Relaxed structures: R-3m Ba2NF(10-14) on F-43m SiGe(110)

2 cells of Ba2NF(10-14) on 3 of SiGe(110), with [1-210] along [1-10]; the film is strained by +3.5% and −1.7% in the plane and −0.4% along its normal. The learned potential PET-MAD placed the film on the substrate, for up to three pairs of terminations. DFT then relaxed up to 6 Å on each side of the interface, with the rest of the substrate held and the rest of the film rigid, and the same atoms of each slab alone.

The interface (32 Ba, 16 F, 36 Ge, 6 H, 16 N and 36 Si atoms), relaxed in r2SCAN+rVV10:
142
Lattice="3.9106 0 0 0 16.5915 0 0 0 60.48" pbc="T T F"
H 1.962 3.64 7.428
H 1.962 9.171 7.428
H 1.962 14.701 7.428
H 0.014 0.519 7.458
H 0.014 6.05 7.458
H 0.014 11.581 7.458
Si 0.007 1.399 8.665
Ge 1.963 2.748 8.681
Si 0.007 6.929 8.665
Ge 1.963 8.278 8.681
Si 0.007 12.46 8.665
Ge 1.963 13.809 8.681
Ge 0.007 0.002 10.601
Si 1.961 4.153 10.6
Ge 0.007 5.533 10.601
Si 1.961 9.684 10.6
Ge 0.007 11.063 10.601
Si 1.961 15.214 10.6
Si 0.003 1.384 12.553
Ge 1.959 2.767 12.555
Si 0.003 6.914 12.553
Ge 1.959 8.297 12.555
Si 0.003 12.445 12.553
Ge 1.959 13.828 12.555
Ge 0 0 14.509
Si 1.955 4.148 14.509
Ge 0 5.53 14.509
Si 1.955 9.678 14.509
Ge 0 11.061 14.509
Si 1.955 15.209 14.509
Si 0 1.383 16.464
Ge 1.955 2.765 16.464
Si 0 6.913 16.464
Ge 1.955 8.296 16.464
Si 0 12.444 16.464
Ge 1.955 13.826 16.464
Ge 0 0 18.42
Si 1.955 4.148 18.42
Ge 0 5.53 18.42
Si 1.955 9.678 18.42
Ge 0 11.061 18.42
Si 1.955 15.209 18.42
Si 0 1.383 20.375
Ge 1.955 2.765 20.375
Si 0 6.913 20.375
Ge 1.955 8.296 20.375
Si 0 12.444 20.375
Ge 1.955 13.826 20.375
Ge 0 0 22.33
Si 1.955 4.148 22.33
Ge 0 5.53 22.33
Si 1.955 9.678 22.33
Ge 0 11.061 22.33
Si 1.955 15.209 22.33
Si 0 1.383 24.286
Ge 1.955 2.765 24.286
Si 0 6.913 24.286
Ge 1.955 8.296 24.286
Si 0 12.444 24.286
Ge 1.955 13.826 24.286
Si 1.956 4.174 26.21
Ge 0 16.549 26.192
Ge 0 5.56 26.252
Si 1.955 9.698 26.292
Ge 0 11.108 26.266
Si 1.955 15.171 26.325
Si 0.001 1.382 28.088
Ge 1.956 2.748 28.146
Si 3.91 6.91 28.236
Ge 1.955 8.339 28.289
Si 0 12.479 28.282
Ge 1.956 13.913 28.435
Si 1.956 4.528 29.678
Ge 3.91 10.652 29.796
Ge 0.003 0.006 29.959
Ge 0.001 5.723 30.324
Si 1.955 9.498 30.506
Si 1.959 15.395 30.574
N 1.96 14.811 32.165
Ba 0.006 12.897 32.357
Ba 0.002 7.756 33.109
Ba 0.005 0.127 33.18
Ba 0.001 4.241 33.23
F 1.96 2.004 33.446
N 1.958 5.944 33.655
F 1.962 12.289 33.988
N 0.006 16.387 35.803
N 0.003 8.388 35.936
Ba 1.961 14.458 35.917
F 0.004 3.802 36.036
Ba 1.958 10.237 35.968
Ba 1.96 1.796 36.094
Ba 1.957 6.467 36.098
F 0.006 12.618 36.28
Ba 0.003 3.801 38.838
Ba 0.003 12.097 38.838
Ba 0.005 0.11 38.856
N 1.958 1.961 38.858
F 1.956 6.103 38.85
Ba 0.005 8.406 38.856
N 1.958 10.257 38.858
F 1.956 14.399 38.85
Ba 1.958 5.843 41.65
Ba 1.958 14.139 41.65
Ba 1.96 2.152 41.667
N 0.003 4.003 41.67
F 0.001 8.145 41.662
Ba 1.96 10.448 41.667
N 0.003 12.299 41.67
F 0.001 16.441 41.662
F 1.956 1.891 44.473
Ba 0.005 4.195 44.479
N 1.958 6.045 44.481
Ba 0.003 7.885 44.461
F 1.956 10.187 44.473
Ba 0.005 12.49 44.479
N 1.958 14.341 44.481
Ba 0.003 16.181 44.461
Ba 1.958 1.632 47.273
F 0.001 3.934 47.285
Ba 1.96 6.237 47.29
N 0.003 8.088 47.292
Ba 1.958 9.928 47.273
F 0.001 12.229 47.285
Ba 1.96 14.533 47.29
N 0.003 16.383 47.292
Ba 3.907 3.678 50.11
Ba 0.002 8.196 50.111
Ba 3.907 11.973 50.11
Ba 0.002 16.491 50.111
N 1.956 1.756 50.188
F 1.959 5.949 50.208
N 1.956 10.052 50.188
F 1.959 14.245 50.208
N 0.002 3.897 52.678
N 0.002 12.193 52.678
Ba 1.957 1.959 52.848
Ba 1.957 10.254 52.848
F 0.009 7.9 52.857
F 0.009 16.196 52.857
Ba 1.949 5.63 52.983
Ba 1.949 13.925 52.983

The strained slab of R-3m Ba2NF(10-14) alone (32 Ba, 16 F and 16 N atoms), relaxed in r2SCAN+rVV10:
64
Lattice="3.9106 0 0 0 16.5915 0 0 0 33.6" pbc="T T F"
Ba 0.003 4.464 6.931
Ba 3.909 12.761 6.928
Ba 0.004 8.153 7.037
Ba 0.01 16.45 7.037
F 1.941 2.179 7.052
F 1.946 10.473 7.051
N 1.955 6.199 7.238
N 1.956 14.495 7.237
N 0.004 0.082 9.684
F 0.004 4.18 9.659
N 0.002 8.378 9.684
F 0.002 12.478 9.657
Ba 1.959 1.935 9.758
Ba 1.958 6.425 9.794
Ba 1.957 10.231 9.758
Ba 1.961 14.72 9.793
Ba 0.004 0.21 12.597
N 1.957 2.061 12.6
Ba 0.002 3.901 12.58
F 1.955 6.202 12.592
Ba 0.004 8.506 12.597
N 1.957 10.356 12.6
Ba 0.002 12.196 12.58
F 1.955 14.498 12.592
Ba 1.959 2.252 15.409
N 0.001 4.103 15.411
Ba 1.957 5.943 15.391
F 0 8.245 15.403
Ba 1.959 10.548 15.409
N 0.001 12.399 15.411
Ba 1.957 14.239 15.391
F 0 16.54 15.403
F 1.955 1.991 18.215
Ba 0.004 4.294 18.22
N 1.957 6.145 18.223
Ba 0.002 7.985 18.203
F 1.955 10.287 18.215
Ba 0.004 12.59 18.22
N 1.957 14.441 18.223
Ba 0.002 16.281 18.203
Ba 1.957 1.731 21.014
F 0 4.033 21.026
Ba 1.959 6.336 21.032
N 0.001 8.187 21.034
Ba 1.957 10.027 21.014
F 0 12.329 21.026
Ba 1.959 14.632 21.032
N 0.001 16.483 21.034
Ba 0.001 0 23.853
N 1.955 1.855 23.93
Ba 3.905 3.777 23.852
F 1.958 6.048 23.95
Ba 0.001 8.295 23.853
N 1.955 10.151 23.93
Ba 3.905 12.073 23.852
F 1.958 14.344 23.95
N 0 3.997 26.42
N 0 12.292 26.42
Ba 1.956 2.058 26.59
F 0.008 7.999 26.598
Ba 1.956 10.354 26.59
F 0.008 16.295 26.598
Ba 1.948 5.729 26.725
Ba 1.948 14.025 26.725
